Relaxed structures from a DFT study of interstitial Cu at the Ga core of the 30° Shockley partial in GaAs (F-43m)

They can include metastable forms and reference structures, such as a clean host or a free molecule. Learned potentials proposed many of the starting structures, and made any amorphous part.

The defect in the dipole's cell (As288CuGa288, charge +1), relaxed in r2SCAN:
577
Lattice="21.4436 -19.6645 0.9696 20.3312 19.6645 -0.8532 0 0 16.0337" pbc="T T T"
As 12.497 9.4 -0.353
Ga 28.721 10.226 -0.286
As 17.196 6.131 -0.183
As 24.15 6.123 -0.153
Ga 19.516 6.94 -0.151
Ga 26.455 6.937 -0.206
As 19.49 9.394 -0.162
As 26.426 9.388 -0.21
Ga 14.834 10.203 -0.228
Ga 21.806 10.207 -0.157
As 14.865 12.664 -0.193
Ga 17.261 3.68 -0.118
Ga 24.214 3.672 -0.098
As 21.807 12.661 -0.121
Ga 17.196 13.483 -0.128
Ga 24.117 13.478 -0.15
As 24.139 15.932 -0.074
Ga 22.024 0.4 0.045
As 17.269 15.94 -0.033
Ga 19.597 16.779 -0.014
As 12.97 -0.457 0.142
Ga 15.215 0.413 0.053
Ga 12.987 -2.918 0.288
Ga 26.835 -2.859 0.257
As 29.29 -6.946 0.408
As 31.631 -3.601 0.396
Ga 10.73 -6.304 0.47
Ga 31.618 -6.085 0.511
As 10.758 -3.896 0.477
As 8.392 -7.006 0.596
Ga 6.102 -2.9 0.72
Ga 33.995 -2.807 0.863
As 6.141 -0.426 0.86
Ga 3.904 0.443 0.967
As 41.229 -0.422 1.101
Ga 38.943 0.417 1.164
As 4.221 2.885 1.205
As 34.158 -0.366 1.288
Ga 6.583 3.685 1.268
As 6.637 6.143 1.371
Ga 34.49 3.764 1.515
As 34.527 6.201 1.539
Ga 8.982 6.925 1.56
Ga 11.328 10.245 1.623
As 11.428 2.808 1.684
As 32.194 2.999 1.681
As 13.69 6.127 1.724
Ga 29.905 7.002 1.673
As 29.89 9.439 1.694
As 9.583 -0.622 1.764
Ga 13.744 3.671 1.799
As 27.621 6.134 1.788
Ga 16.019 6.94 1.808
As 16.004 9.397 1.789
As 22.961 9.389 1.842
Ga 18.329 10.21 1.84
Ga 25.27 10.202 1.803
As 25.264 12.653 1.835
As 18.432 2.856 1.91
As 25.378 2.856 1.909
Ga 20.744 3.671 1.919
Ga 27.673 3.679 1.851
As 20.679 6.123 1.861
Ga 22.991 6.937 1.852
As 18.344 12.667 1.879
Ga 20.664 13.486 1.895
As 23.217 -0.421 2.047
As 30.054 -0.417 1.973
Ga 25.515 0.404 2.01
As 20.717 15.942 1.982
Ga 23.032 16.775 1.961
As 16.278 -0.416 2.114
Ga 11.766 0.395 2.076
Ga 18.575 0.408 2.069
As 18.735 -16.785 2.211
Ga 21.048 -15.954 2.177
As 21.036 -3.686 2.192
Ga 16.407 -2.868 2.217
Ga 23.344 -2.871 2.196
As 21.108 -13.501 2.252
Ga 16.501 -12.663 2.314
Ga 23.428 -12.684 2.263
As 16.502 -10.215 2.336
As 23.449 -10.228 2.291
Ga 18.811 -9.403 2.292
Ga 25.773 -9.418 2.335
As 18.787 -6.952 2.275
As 25.764 -6.96 2.309
Ga 21.098 -6.138 2.259
As 14.115 -3.704 2.307
As 28.047 -3.684 2.287
Ga 30.368 -2.833 2.329
Ga 14.156 -6.157 2.352
Ga 28.087 -6.141 2.383
Ga 9.557 -3.01 2.408
Ga 32.172 0.663 2.388
As 30.449 -10.263 2.488
Ga 11.876 -9.438 2.467
As 11.861 -6.997 2.496
As 32.794 -6.942 2.545
Ga 7.234 -6.199 2.615
As 7.252 -3.756 2.67
Ga 7.495 0.414 2.747
Ga 35.135 -6.155 2.761
As 35.19 -3.695 2.841
Ga 37.55 -2.887 2.939
As 2.836 -0.425 2.976
Ga 0.554 0.423 3.037
As 37.793 -0.434 3.147
Ga 35.513 0.371 3.249
As 7.797 2.827 3.261
As 35.619 2.86 3.461
Ga 10.171 3.584 3.61
As 10.164 6.07 3.596
Ga 33.377 6.998 3.563
Ga 31.08 3.854 3.692
As 31.049 6.266 3.679
Ga 12.493 6.927 3.702
As 12.495 9.402 3.653
Ga 28.734 10.228 3.717
As 14.927 2.853 3.846
As 28.84 2.864 3.84
As 17.191 6.123 3.827
Ga 26.462 6.95 3.798
As 19.492 9.392 3.845
As 26.432 9.4 3.796
Ga 14.827 10.216 3.778
As 14.848 12.681 3.808
As 21.915 2.854 3.933
Ga 17.253 3.669 3.895
Ga 24.215 3.673 3.907
As 24.158 6.125 3.853
Ga 19.512 6.937 3.859
Ga 21.809 10.209 3.851
As 21.819 12.666 3.886
Ga 17.181 13.487 3.883
Ga 24.133 13.487 3.858
As 24.185 15.946 3.931
Ga 22.059 0.404 4.042
Ga 28.906 0.385 3.984
As 17.235 15.943 3.976
Ga 19.565 16.776 3.996
As 19.766 -0.418 4.064
As 26.625 -0.423 4.056
Ga 15.057 0.409 4.088
As 22.187 -16.781 4.174
Ga 17.582 -15.958 4.232
Ga 24.516 -15.952 4.186
As 17.574 -3.69 4.218
As 24.525 -3.693 4.22
Ga 19.873 -2.869 4.186
As 12.733 -0.436 4.199
As 17.641 -13.502 4.299
As 24.585 -13.497 4.27
Ga 19.952 -12.681 4.265
Ga 26.917 -12.687 4.334
As 19.965 -10.225 4.293
Ga 22.281 -9.411 4.291
As 15.327 -6.962 4.341
As 22.263 -6.957 4.272
Ga 17.63 -6.141 4.28
Ga 24.582 -6.146 4.297
Ga 12.94 -2.884 4.3
Ga 26.84 -2.867 4.253
As 13.049 -10.235 4.439
As 26.95 -10.225 4.353
Ga 15.349 -9.408 4.352
As 29.296 -6.937 4.411
As 31.66 -3.589 4.401
Ga 29.283 -9.411 4.463
Ga 10.671 -6.14 4.487
Ga 31.626 -6.073 4.507
As 10.637 -3.661 4.5
As 8.383 -6.99 4.604
Ga 6.173 -2.901 4.723
As 6.418 -0.438 4.818
Ga 34.04 -2.847 4.852
Ga 4.093 0.417 4.939
Ga 32.256 0.655 4.869
As 41.157 -0.424 5.129
Ga 38.873 0.418 5.201
As 4.251 2.874 5.203
As 34.378 -0.431 5.272
Ga 6.599 3.676 5.262
As 6.648 6.137 5.367
Ga 34.512 3.761 5.482
As 34.536 6.199 5.543
As 32.229 2.981 5.636
Ga 8.987 6.926 5.56
Ga 11.327 10.25 5.628
As 11.386 2.785 5.715
As 13.678 6.112 5.736
Ga 29.898 7.015 5.704
As 29.888 9.449 5.713
Ga 13.724 3.648 5.816
Ga 27.663 3.689 5.823
As 27.615 6.143 5.796
Ga 16.01 6.932 5.814
As 16 9.392 5.79
Ga 18.327 10.205 5.846
Ga 25.269 10.198 5.813
As 25.258 12.647 5.85
As 30.242 -0.35 5.946
As 18.438 2.856 5.916
As 25.371 2.858 5.917
Ga 20.748 3.671 5.927
As 20.682 6.123 5.869
Ga 22.993 6.935 5.857
As 22.961 9.387 5.851
As 18.345 12.662 5.879
Ga 20.666 13.485 5.897
Ga 18.593 0.408 6.041
Ga 25.477 0.406 6.044
As 20.721 15.942 5.974
Ga 23.037 16.781 5.951
As 16.302 -0.421 6.061
As 23.19 -0.422 6.074
As 18.719 -16.784 6.22
Ga 21.036 -15.953 6.188
As 21.034 -3.687 6.204
Ga 16.409 -2.872 6.21
Ga 23.342 -2.872 6.201
As 21.103 -13.498 6.261
Ga 16.506 -12.661 6.318
Ga 23.423 -12.676 6.272
As 16.504 -10.214 6.348
As 23.45 -10.221 6.299
Ga 18.813 -9.403 6.303
Ga 25.776 -9.409 6.345
As 18.787 -6.951 6.289
As 25.773 -6.95 6.316
Ga 14.161 -6.16 6.346
Ga 21.097 -6.139 6.27
As 14.118 -3.708 6.285
As 28.068 -3.661 6.286
Ga 30.39 -2.784 6.31
Ga 11.626 0.384 6.273
Ga 11.875 -9.439 6.441
As 11.864 -7 6.437
Ga 28.099 -6.124 6.384
As 30.451 -10.261 6.492
As 32.79 -6.937 6.551
Ga 7.228 -6.212 6.634
Ga 9.524 -3.008 6.626
As 7.226 -3.772 6.716
Ga 35.129 -6.153 6.777
As 35.176 -3.692 6.876
As 2.874 -0.417 6.915
Ga 7.352 0.435 6.948
Ga 37.53 -2.878 6.959
Ga 0.586 0.423 6.991
As 37.715 -0.419 7.201
As 9.517 -0.615 7.256
Ga 35.429 0.453 7.314
As 7.759 2.853 7.289
As 35.605 2.907 7.476
Ga 10.149 3.602 7.633
As 10.155 6.081 7.607
Ga 33.372 7.002 7.564
Ga 31.075 3.751 7.656
As 31.067 6.197 7.672
Ga 12.489 6.929 7.71
As 12.495 9.404 7.658
Ga 28.721 10.229 7.729
As 28.81 2.894 7.833
As 17.197 6.132 7.834
Ga 26.454 6.94 7.809
As 26.426 9.39 7.807
Ga 14.832 10.207 7.784
As 14.861 12.669 7.808
Ga 28.99 0.452 7.897
As 14.949 2.851 7.853
As 21.912 2.852 7.945
Ga 17.261 3.681 7.899
Ga 24.214 3.673 7.917
As 24.15 6.123 7.864
Ga 19.517 6.941 7.866
As 19.49 9.394 7.854
Ga 21.806 10.207 7.859
As 21.807 12.661 7.895
Ga 17.193 13.483 7.886
Ga 24.117 13.477 7.867
As 24.139 15.931 7.942
As 26.696 -0.407 8.03
As 17.261 15.941 7.966
Ga 19.592 16.778 7.997
As 19.723 -0.416 8.082
Ga 15.215 0.413 8.07
Ga 22.023 0.401 8.061
As 22.195 -16.782 8.172
Ga 17.585 -15.953 8.245
Ga 24.524 -15.955 8.183
As 17.559 -3.685 8.228
As 24.53 -3.685 8.222
Ga 19.862 -2.866 8.194
Ga 26.843 -2.856 8.24
As 12.97 -0.456 8.159
As 17.641 -13.497 8.309
As 24.588 -13.5 8.269
Ga 19.952 -12.679 8.275
Ga 26.923 -12.697 8.335
As 19.969 -10.224 8.301
Ga 22.285 -9.408 8.3
As 22.27 -6.954 8.28
Ga 17.618 -6.138 8.29
Ga 24.589 -6.14 8.302
Ga 12.987 -2.917 8.305
As 13.029 -10.215 8.446
As 26.95 -10.232 8.359
Ga 15.338 -9.407 8.36
As 15.312 -6.957 8.352
As 29.291 -6.941 8.418
As 31.628 -3.592 8.406
Ga 29.282 -9.417 8.469
Ga 10.73 -6.303 8.487
Ga 31.616 -6.075 8.511
As 10.758 -3.895 8.494
As 8.392 -7.004 8.613
Ga 6.102 -2.9 8.737
Ga 33.978 -2.813 8.858
As 6.141 -0.426 8.877
Ga 3.904 0.443 8.984
As 41.23 -0.423 9.116
Ga 38.945 0.416 9.173
As 4.221 2.885 9.222
As 34.164 -0.37 9.268
Ga 6.583 3.686 9.285
As 6.637 6.143 9.387
Ga 34.496 3.761 9.512
As 34.529 6.199 9.55
Ga 8.982 6.925 9.576
Ga 11.328 10.244 9.637
As 11.428 2.808 9.7
As 32.188 3.031 9.672
As 13.69 6.128 9.739
Ga 29.903 7.008 9.683
As 29.89 9.443 9.709
As 9.583 -0.622 9.782
Ga 13.744 3.672 9.815
As 27.62 6.14 9.805
Ga 16.019 6.942 9.823
As 16.003 9.399 9.802
Ga 25.271 10.202 9.821
As 18.433 2.856 9.927
As 25.38 2.858 9.925
Ga 20.744 3.671 9.936
Ga 27.673 3.687 9.859
As 20.68 6.123 9.879
Ga 22.991 6.937 9.869
As 22.962 9.389 9.86
Ga 18.329 10.211 9.856
As 18.344 12.668 9.892
As 25.264 12.653 9.852
Ga 20.664 13.487 9.911
As 30.05 -0.406 9.952
Ga 25.514 0.407 10.021
As 20.714 15.943 9.994
Ga 23.03 16.775 9.976
As 16.278 -0.415 10.131
As 23.217 -0.419 10.064
Ga 11.767 0.395 10.093
Ga 18.575 0.408 10.086
As 18.734 -16.786 10.223
Ga 21.047 -15.955 10.192
As 21.037 -3.686 10.206
Ga 16.408 -2.867 10.234
Ga 23.346 -2.87 10.205
As 21.108 -13.501 10.268
Ga 16.503 -12.663 10.327
Ga 23.428 -12.684 10.279
As 23.449 -10.228 10.307
Ga 18.812 -9.403 10.307
As 18.788 -6.952 10.291
As 25.765 -6.959 10.325
Ga 21.099 -6.138 10.274
As 14.116 -3.703 10.324
As 28.025 -3.682 10.289
Ga 30.331 -2.823 10.31
Ga 32.175 0.681 10.291
As 16.503 -10.215 10.351
Ga 25.773 -9.417 10.351
Ga 14.156 -6.156 10.369
Ga 28.089 -6.14 10.392
Ga 9.557 -3.01 10.425
As 30.449 -10.262 10.502
Ga 11.876 -9.437 10.483
As 11.862 -6.995 10.513
As 32.795 -6.938 10.553
Ga 7.234 -6.2 10.632
As 7.252 -3.756 10.687
Ga 35.142 -6.175 10.773
As 35.213 -3.71 10.816
Ga 7.495 0.414 10.764
Ga 37.572 -2.888 10.951
As 2.835 -0.425 10.994
Ga 0.552 0.423 11.054
As 37.796 -0.435 11.162
Ga 35.518 0.376 11.203
As 7.797 2.827 11.278
As 35.615 2.859 11.471
Ga 10.171 3.584 11.627
As 10.164 6.069 11.613
Ga 33.382 6.998 11.575
Ga 31.076 3.873 11.691
As 31.049 6.281 11.691
Ga 12.494 6.924 11.718
As 12.496 9.401 11.668
Ga 28.735 10.227 11.736
As 17.191 6.124 11.843
Ga 26.462 6.95 11.816
As 26.432 9.4 11.815
Ga 14.83 10.21 11.795
As 14.855 12.676 11.824
As 14.927 2.853 11.863
As 28.842 2.873 11.853
Ga 17.253 3.67 11.912
Ga 24.216 3.673 11.923
As 24.158 6.126 11.871
Ga 19.512 6.937 11.876
As 19.491 9.393 11.862
Ga 21.808 10.21 11.868
As 21.819 12.666 11.902
Ga 17.188 13.486 11.9
Ga 24.132 13.487 11.874
As 24.184 15.946 11.947
Ga 28.91 0.398 11.953
As 21.916 2.854 11.95
As 17.242 15.943 11.994
Ga 19.571 16.777 12.012
As 19.767 -0.417 12.081
As 26.63 -0.415 12.07
Ga 15.057 0.409 12.105
Ga 22.06 0.404 12.059
As 22.186 -16.781 12.191
Ga 17.584 -15.961 12.245
Ga 24.516 -15.952 12.202
As 17.576 -3.689 12.235
As 24.516 -3.693 12.235
Ga 19.876 -2.868 12.202
As 12.733 -0.436 12.216
As 17.64 -13.503 12.314
As 24.585 -13.498 12.287
Ga 19.952 -12.682 12.28
As 19.964 -10.226 12.309
Ga 22.281 -9.412 12.307
As 22.263 -6.957 12.288
Ga 17.631 -6.14 12.297
Ga 24.582 -6.148 12.312
Ga 12.94 -2.884 12.317
Ga 26.824 -2.861 12.253
Ga 26.917 -12.688 12.35
As 26.949 -10.226 12.37
Ga 15.351 -9.408 12.367
As 15.328 -6.961 12.358
As 29.295 -6.937 12.429
As 31.603 -3.618 12.387
As 13.051 -10.235 12.454
Ga 29.284 -9.417 12.479
Ga 10.671 -6.14 12.504
Ga 31.644 -6.132 12.547
As 10.637 -3.661 12.518
As 8.384 -6.991 12.621
Ga 6.171 -2.901 12.739
As 6.417 -0.438 12.835
Ga 32.305 0.813 12.761
Ga 34.202 -2.924 12.872
Ga 4.092 0.417 12.956
As 41.152 -0.423 13.146
Ga 38.868 0.423 13.223
As 4.25 2.873 13.22
As 34.458 -0.412 13.304
Ga 6.598 3.675 13.279
Cu 32.294 -1.513 13.437
As 6.647 6.137 13.384
Ga 34.53 3.77 13.502
As 34.541 6.205 13.559
Ga 8.987 6.924 13.577
Ga 11.331 10.236 13.649
As 11.386 2.784 13.732
As 32.227 3.042 13.665
Ga 29.899 7.011 13.726
As 29.889 9.445 13.731
Ga 13.724 3.647 13.833
Ga 27.665 3.685 13.843
As 13.678 6.111 13.753
As 27.616 6.139 13.815
Ga 16.01 6.931 13.832
As 16 9.391 13.809
Ga 25.269 10.198 13.831
As 18.438 2.856 13.933
As 25.373 2.857 13.935
Ga 20.748 3.671 13.943
As 20.681 6.123 13.885
Ga 22.992 6.935 13.874
As 22.96 9.387 13.868
Ga 18.327 10.205 13.863
As 25.258 12.647 13.867
As 18.347 12.662 13.898
Ga 20.667 13.486 13.914
As 30.198 -0.356 13.953
As 20.721 15.943 13.993
Ga 23.038 16.781 13.969
As 16.303 -0.421 14.077
As 23.195 -0.422 14.091
Ga 18.593 0.408 14.058
Ga 25.482 0.407 14.063
As 18.716 -16.781 14.238
Ga 21.036 -15.953 14.205
As 21.035 -3.687 14.222
Ga 16.409 -2.873 14.227
Ga 23.343 -2.871 14.222
As 21.101 -13.499 14.278
Ga 16.512 -12.658 14.334
Ga 23.421 -12.679 14.289
As 23.446 -10.225 14.316
Ga 18.814 -9.401 14.319
As 18.787 -6.951 14.305
As 25.763 -6.96 14.334
Ga 21.098 -6.139 14.287
As 14.118 -3.709 14.302
As 28 -3.691 14.308
Ga 11.626 0.383 14.289
As 16.506 -10.212 14.364
Ga 25.771 -9.417 14.362
Ga 14.161 -6.16 14.363
Ga 28.091 -6.152 14.408
Ga 30.298 -2.869 14.362
As 30.45 -10.263 14.51
Ga 11.876 -9.441 14.458
As 11.865 -7.001 14.454
As 32.803 -6.948 14.59
Ga 9.524 -3.008 14.642
Ga 7.228 -6.212 14.651
As 7.226 -3.773 14.733
Ga 35.15 -6.176 14.804
As 35.223 -3.716 14.936
As 2.872 -0.416 14.931
Ga 37.562 -2.874 14.99
Ga 0.584 0.423 15.009
Ga 7.352 0.434 14.964
As 37.708 -0.412 15.223
As 9.517 -0.615 15.272
As 7.759 2.853 15.306
Ga 35.425 0.479 15.403
As 35.606 2.926 15.508
Ga 10.149 3.601 15.649
As 10.155 6.08 15.625
Ga 33.373 6.999 15.585
Ga 31.066 3.74 15.722
As 31.069 6.188 15.694
Ga 12.49 6.926 15.728
As 14.948 2.851 15.869
As 28.806 2.877 15.855
As 26.7 -0.413 16.049
Ga 29.001 0.434 15.975
As 21.912 2.851 15.961
As 19.724 -0.416 16.098
As 22.194 -16.782 16.189
Ga 24.524 -15.955 16.2
As 17.559 -3.685 16.245
As 24.525 -3.688 16.248
Ga 19.862 -2.867 16.212
Ga 17.591 -15.947 16.268
As 17.642 -13.493 16.328
As 24.587 -13.501 16.286
Ga 19.954 -12.678 16.293
As 19.969 -10.223 16.319
Ga 22.284 -9.409 16.318
As 22.268 -6.955 16.298
Ga 17.618 -6.138 16.307
Ga 24.587 -6.143 16.323
Ga 26.922 -12.699 16.353
As 26.949 -10.235 16.377
Ga 15.338 -9.409 16.378
As 15.312 -6.958 16.369
As 13.028 -10.218 16.463
Ga 29.282 -9.421 16.489
